Relaxed surfaces of CrWO4 (C2/m)

Miller indices refer to the conventional cell with roughly a = 9.3 Å, b = 5.8 Å, c = 4.7 Å, beta = 91.9°. A slab's termination, or an adsorbate's site, needn't be the most stable one. Unless it was free, the lattice is the bulk crystal's, which may come from another functional.

A (20-1) slab (8 Cr, 32 O and 8 W atoms), relaxed in r2SCAN:
48
Lattice="5.7913 0 0 -2.8957 6.4684 0 0 0 28.1402" pbc="T T F"
O 0.932 1.689 6.872
O 1.777 4.79 6.893
Cr 5.702 0.008 7.461
W 1.388 3.224 7.736
O 2.819 2.978 8.729
O 0.044 3.437 8.842
O 2.899 0.016 9.238
O 2.891 6.465 9.388
W 4.199 0.008 10.709
O 4.345 1.912 10.748
Cr 2.902 3.232 10.699
O -1.45 4.565 10.729
O 1.452 4.564 10.743
W -1.298 6.466 10.705
O 1.443 1.91 10.758
Cr -0.005 3.241 10.833
O 0.001 0.013 11.984
O -0.002 6.45 12.198
O 2.901 3.264 12.608
O -0.002 3.235 12.795
Cr 0.001 0.035 13.959
O 1.475 1.343 14.059
O 4.316 1.342 14.062
W 1.567 3.244 14.067
W 4.224 3.244 14.074
O -1.475 5.146 14.082
O 1.475 5.146 14.079
Cr -0.001 6.453 14.182
O 0.002 3.253 15.345
O 2.89 3.224 15.533
O 0.001 0.038 15.943
O 2.894 0.006 16.157
Cr 0.004 3.247 17.308
W 1.298 0.022 17.436
W 4.488 0.012 17.432
O 1.449 1.923 17.412
O 4.339 1.924 17.398
Cr 2.889 3.256 17.443
O -1.444 4.578 17.383
O 1.446 4.576 17.393
O 2.9 0.024 18.753
O 5.787 0.004 18.903
O -0.043 3.052 19.299
O 2.973 3.509 19.412
W -1.387 3.264 20.405
Cr 2.985 0.012 20.68
O 4.015 1.698 21.248
O -0.932 4.8 21.269

A (110) slab (6 Cr, 24 O and 6 W atoms), relaxed in r2SCAN with the first 12 atoms held:
36
Lattice="4.659 0 0 0.1545 5.4713 0 0 0 28.5517" pbc="T T F"
O 0.923 0.745 12.284
O 1.49 3.537 12.353
Cr 2.361 1.9 13.004
W 0.155 4.639 13.153
O 3.773 3.05 13.722
O 3.323 0.371 13.791
O 1.49 2.035 14.761
O 1.195 4.827 14.83
W 0.155 3.239 15.399
Cr 2.453 0.507 15.548
O 3.478 4.34 16.199
O 3.891 1.661 16.268
O 1.203 1.113 7.429
O 0.941 3.814 7.478
Cr 2.258 5.024 8.153
W 0.175 2.338 8.287
O 3.589 0.716 8.805
O 3.295 3.462 8.805
O 1.064 2.413 9.946
O 1.5 5.114 9.872
W 4.601 0.833 10.485
Cr 2.478 3.585 10.611
O 3.329 1.959 11.295
O 3.887 4.724 11.338
O 1.081 3.153 17.214
O 1.484 0.447 17.257
Cr 2.49 4.293 17.94
W 0.212 1.574 18.067
O 3.905 5.464 18.606
O 3.468 2.763 18.68
O 1.224 1.69 19.747
O 1.673 4.415 19.747
W 4.639 0.068 20.265
Cr 2.71 2.853 20.398
O 3.611 1.293 21.123
O 4.027 4.063 21.074
